Relaxed structures: Hf(0001) on YF3(111) (β-YF3 structure)

The metal film is strained to fit the substrate, and the learned potential PET-MAD placed it. DFT then relaxed the substrate's upper half and the film's two nearest planes, with the rest of the film rigid.

The strained film alone (52 Hf atoms), relaxed in r2SCAN+rVV10:
52
Lattice="2.4516 7.7232 0 -12.9627 7.7232 0 0 0 29.6283" pbc="T T F"
Hf -5.104 4.897 16.541
Hf -6.534 7.864 16.546
Hf -0.42 1.379 16.597
Hf -1.891 4.363 16.608
Hf -8.633 5.57 16.649
Hf 0.16 6.706 16.583
Hf -3.313 7.337 16.627
Hf -10.037 8.529 16.645
Hf -1.233 9.655 16.557
Hf -4.75 10.311 16.634
Hf -7.986 10.833 16.556
Hf -11.418 11.485 16.619
Hf -9.45 13.821 16.578
Hf -1.928 2.414 18.923
Hf -0.018 4.819 18.91
Hf -3.381 5.4 18.934
Hf -6.674 5.943 18.858
Hf -10.153 6.616 18.949
Hf 1.978 7.149 18.896
Hf -1.411 7.766 18.885
Hf -4.818 8.383 18.941
Hf -8.103 8.912 18.866
Hf -11.579 9.589 18.933
Hf -2.814 10.714 18.865
Hf -6.258 11.36 18.942
Hf -9.534 11.881 18.879
Hf -0.441 1.447 21.466
Hf -1.869 4.417 21.466
Hf -5.238 5.011 21.466
Hf -8.606 5.605 21.466
Hf 0.071 6.793 21.466
Hf -3.298 7.388 21.466
Hf -6.666 7.982 21.466
Hf -10.035 8.576 21.466
Hf -1.358 9.764 21.466
Hf -4.726 10.358 21.466
Hf -8.095 10.952 21.466
Hf -11.463 11.546 21.466
Hf -9.523 13.923 21.466
Hf -2.04 2.635 23.98
Hf -5.408 3.229 23.98
Hf -0.1 5.011 23.98
Hf -3.468 5.605 23.98
Hf -6.837 6.199 23.98
Hf -10.205 6.793 23.98
Hf 1.84 7.388 23.98
Hf -1.528 7.982 23.98
Hf -4.897 8.576 23.98
Hf -8.265 9.17 23.98
Hf -11.634 9.764 23.98
Hf -6.325 11.546 23.98
Hf -9.694 12.14 23.98

The substrate's slab alone (72 F and 24 Y atoms), relaxed in r2SCAN+rVV10:
96
Lattice="2.4516 7.7232 0 -12.9627 7.7232 0 0 0 29.6283" pbc="T T F"
F -8.694 6.795 5.5
F -0.987 6.795 5.5
F -11.909 9.052 5.818
F -4.202 9.052 5.818
F -0.97 3.662 6.091
F -3.184 5.338 6.112
F -6.226 11.386 6.091
F -8.44 13.062 6.112
Y -10.653 7.451 6.529
Y -2.945 7.451 6.529
F -8.822 8.984 6.56
F -1.115 8.984 6.56
F -5.092 3.462 6.693
F -10.348 11.185 6.693
Y -7.254 7.324 7.004
Y 0.453 7.324 7.004
Y -2.931 3.373 7.166
Y -8.186 11.096 7.166
F -1.231 1.601 7.388
F -5.026 6.955 7.369
F -6.487 9.325 7.388
F -10.282 14.678 7.369
Y 0.62 2.959 7.475
Y -4.636 10.682 7.475
F -6.847 5.274 7.773
F 0.86 5.274 7.773
F -9.194 6.739 8.098
F -1.487 6.739 8.098
F -10.951 8.944 8.188
F -3.244 8.944 8.188
F -1.248 3.982 8.595
F -6.503 11.705 8.595
F -3.597 4.926 8.676
F -8.853 12.649 8.676
F -3.288 2.166 9.217
F -6.89 7.483 9.17
F 0.817 7.483 9.17
F -8.543 9.89 9.217
F -5.745 3.548 9.325
F -11 11.271 9.325
Y -5.464 5.787 9.659
Y -10.72 13.51 9.659
F 0.08 1.859 9.787
F -5.176 9.582 9.787
F -11.321 7.111 9.885
F -3.614 7.111 9.885
Y -1.919 5.577 10.059
Y -7.174 13.301 10.059
Y -10.697 9.302 10.375
Y -2.99 9.302 10.375
F -7.43 5.317 10.629
F 0.277 5.317 10.629
F -8.992 7.761 10.596
F -1.285 7.761 10.596
Y -1.881 1.395 10.816
Y -7.136 9.118 10.816
F -1.585 3.598 11.156
F -6.84 11.321 11.156
F -4.062 4.945 11.255
F -5.725 7.387 11.299
F 1.982 7.387 11.299
F -9.317 12.669 11.255
F -9.019 9.959 11.784
F -1.312 9.959 11.784
F -11.381 10.891 11.873
F -3.674 10.891 11.873
F -9.351 5.908 12.283
F -1.644 5.908 12.283
F -11.125 8.141 12.361
F -3.418 8.141 12.361
F -0.513 1.879 12.712
F -5.769 9.602 12.712
Y -0.274 4.183 13.036
Y -5.529 11.906 13.036
F -6.135 5.537 13.074
F 1.572 5.537 13.074
F -7.584 7.918 13.117
F 0.124 7.918 13.118
Y -4.436 3.765 13.304
Y -9.691 11.488 13.304
Y -5.356 7.541 13.453
Y 2.351 7.541 13.453
F -2.274 3.677 13.788
F -7.53 11.401 13.788
F -3.791 5.882 13.887
Y -9.668 7.421 13.922
Y -1.961 7.421 13.922
F -9.046 13.605 13.887
F -9.432 9.53 14.356
F -1.725 9.53 14.356
F -11.64 11.208 14.4
F -3.933 11.208 14.4
F -8.424 5.815 14.663
F -0.717 5.815 14.663
F -11.624 8.066 14.96
F -3.917 8.066 14.96

The strained film alone (52 Hf atoms), relaxed in r2SCAN+rVV10:
52
Lattice="2.4516 7.7232 0 -12.9627 7.7232 0 0 0 29.6283" pbc="T T F"
Hf -1.314 2.452 17.371
Hf -4.683 3.046 17.371
Hf 0.626 4.828 17.371
Hf -2.743 5.422 17.371
Hf -6.111 6.016 17.371
Hf -9.48 6.61 17.371
Hf -0.803 7.798 17.371
Hf -4.171 8.393 17.371
Hf -7.54 8.987 17.371
Hf -10.908 9.581 17.371
Hf -5.6 11.363 17.371
Hf -8.968 11.957 17.371
Hf -10.397 14.928 17.371
Hf 0.523 2.909 19.684
Hf -2.845 3.503 19.684
Hf -6.214 4.097 19.684
Hf -0.905 5.879 19.684
Hf -4.274 6.473 19.684
Hf -7.642 7.067 19.684
Hf -11.011 7.662 19.684
Hf 1.035 8.256 19.684
Hf -2.334 8.85 19.684
Hf -5.702 9.444 19.684
Hf -9.071 10.038 19.684
Hf -7.131 12.414 19.684
Hf -10.499 13.008 19.684
Hf -1.365 2.509 22.243
Hf -4.733 3.103 22.243
Hf 0.575 4.885 22.243
Hf -2.793 5.479 22.243
Hf -6.162 6.073 22.243
Hf -9.53 6.668 22.243
Hf -0.853 7.856 22.243
Hf -4.222 8.45 22.243
Hf -7.59 9.044 22.243
Hf -10.959 9.638 22.243
Hf -5.65 11.42 22.243
Hf -9.019 12.014 22.243
Hf -10.447 14.985 22.243
Hf 0.405 3.103 24.756
Hf -2.964 3.697 24.756
Hf -6.332 4.291 24.756
Hf -1.024 6.073 24.756
Hf -4.392 6.668 24.756
Hf -7.761 7.262 24.756
Hf -11.129 7.856 24.756
Hf 0.916 8.45 24.756
Hf -2.452 9.044 24.756
Hf -5.821 9.638 24.756
Hf -9.189 10.232 24.756
Hf -7.249 12.608 24.756
Hf -10.618 13.203 24.756
